Relaxed crystal structures

Ni2(BO3)(NO3) (R32), relaxed in r2SCAN+U:
{"group": "R32", "cell": {"a": 4.714, "c": 14.809}, "sites": [["Ni", "6c", 0, 0, 0.2658], ["B", "3a", 0, 0, 0], ["N", "3b", 0, 0, 0.5], ["O", "9d", 0.2903, 0, 0], ["O", "9e", 0.7336, 0, 0.5]]}

NiCO3 (P6322), relaxed in r2SCAN+U:
{"group": "P6_322", "cell": {"a": 4.54, "c": 5.186}, "sites": [["Ni", "2c", "1/3", "2/3", 0.25], ["C", "2a", 0, 0, 0], ["O", "6g", 0.2835, 0, 0]]}

Ni2(BO3)(BrO3) (R3), relaxed in r2SCAN+U:
{"group": "R3", "cell": {"a": 4.827, "c": 15.281}, "sites": [["Ni", "3a", 0, 0, 0.2646], ["Ni", "3a", 0, 0, 0.737], ["B", "3a", 0, 0, -0.0023], ["Br", "3a", 0, 0, 0.5368], ["O", "9b", 0.289, 0.0048, -0.0035], ["O", "9b", 0.6868, 0.0142, 0.4928]]}

Ni2InSbO6 (R3), relaxed in r2SCAN+U:
{"group": "R3", "cell": {"a": 5.228, "c": 14.068}, "sites": [["Ni", "3a", 0, 0, 0.297], ["Ni", "3a", 0, 0, 0.7916], ["Sb", "3a", 0, 0, -0.0058], ["In", "3a", 0, 0, 0.5034], ["O", "9b", 0.0254, 0.3468, 0.0595], ["O", "9b", 0.6171, 0.9642, 0.5651]]}

NiCO3 (R-3c), relaxed in B3LYP:
{"group": "R-3c", "cell": {"a": 4.635, "c": 14.97}, "sites": [["Ni", "6b", 0, 0, 0], ["C", "6a", 0, 0, 0.25], ["O", "18e", 0.2767, 0, 0.25]]}
